Relaxed surfaces of ScNbP (Pnma)

Miller indices refer to the conventional cell with roughly a = 6.9 Å, b = 3.6 Å, c = 8.3 Å. A slab's termination, or an adsorbate's site, needn't be the most stable one. Unless it was free, the lattice is the bulk crystal's, which may come from another functional.

A (001) slab (4 Nb, 4 P and 4 Sc atoms), relaxed in RPBE:
12
Lattice="3.6079 0 0 0 6.9758 0 0 0 21.813" pbc="T T F"
Sc 2.706 6.78 7.584
P 0.902 1.73 7.818
Nb 0.902 4.379 8.298
Nb 2.706 2.57 9.344
P 2.706 5.195 9.928
Sc 0.902 0.274 10.249
Sc 0.902 3.762 11.564
P 2.706 1.707 11.885
Nb 2.706 6.058 12.469
Nb 0.902 0.891 13.515
P 0.902 5.218 13.995
Sc 2.706 3.292 14.229

A (001) slab with CO added as an adsorbate (1 C, 8 Nb, 1 O, 8 P and 8 Sc atoms), relaxed in RPBE with the first 12 atoms held:
26
Lattice="-7.2158 0 0 -3.6079 -6.9758 0 0 0 21.813" pbc="T T F"
Sc -4.51 -0.196 6.334
Sc -0.902 -0.196 6.334
P -9.922 -5.246 6.568
P -6.314 -5.246 6.568
Nb -6.314 -2.596 7.048
Nb -2.706 -2.596 7.048
Nb -8.118 -4.406 8.094
Nb -4.51 -4.406 8.094
P -8.118 -1.781 8.678
P -4.51 -1.781 8.678
Sc -9.922 -6.702 8.999
Sc -6.314 -6.702 8.999
Sc -6.314 -3.212 10.338
Sc -2.706 -3.21 10.309
P -8.109 -5.257 10.648
P -4.52 -5.257 10.647
Nb -4.496 -0.907 11.191
Nb -0.917 -0.907 11.191
Nb -6.314 -6.055 12.283
Nb -9.922 -5.997 12.304
P -6.314 -1.746 12.71
P -2.706 -1.689 12.668
Sc -8.199 -3.576 13.207
Sc -4.427 -3.576 13.204
C -2.701 -4.958 13.984
O -2.692 -4.005 14.839

A (001) slab with CO added as an adsorbate (1 C, 8 Nb, 1 O, 8 P and 8 Sc atoms), relaxed in RPBE with the first 12 atoms held:
26
Lattice="-7.2158 0 0 -3.6079 -6.9758 0 0 0 21.813" pbc="T T F"
Sc -4.51 -0.196 6.334
Sc -0.902 -0.196 6.334
P -9.922 -5.246 6.568
P -6.314 -5.246 6.568
Nb -6.314 -2.596 7.048
Nb -2.706 -2.596 7.048
Nb -8.118 -4.406 8.094
Nb -4.51 -4.406 8.094
P -8.118 -1.781 8.678
P -4.51 -1.781 8.678
Sc -9.922 -6.702 8.999
Sc -6.314 -6.702 8.999
Sc -6.322 -3.203 10.299
Sc -2.709 -3.217 10.313
P -8.126 -5.257 10.558
P -4.5 -5.278 10.681
Nb -4.541 -0.905 11.2
Nb -0.889 -0.897 11.23
Nb -9.831 -5.976 12.312
Nb -6.457 -6.017 12.348
P -6.312 -1.786 12.697
P -2.727 -1.752 12.683
Sc -4.528 -3.64 13.009
Sc -8.166 -3.553 13.118
C -7.833 -5.72 13.774
O -8.927 -5.341 14.368
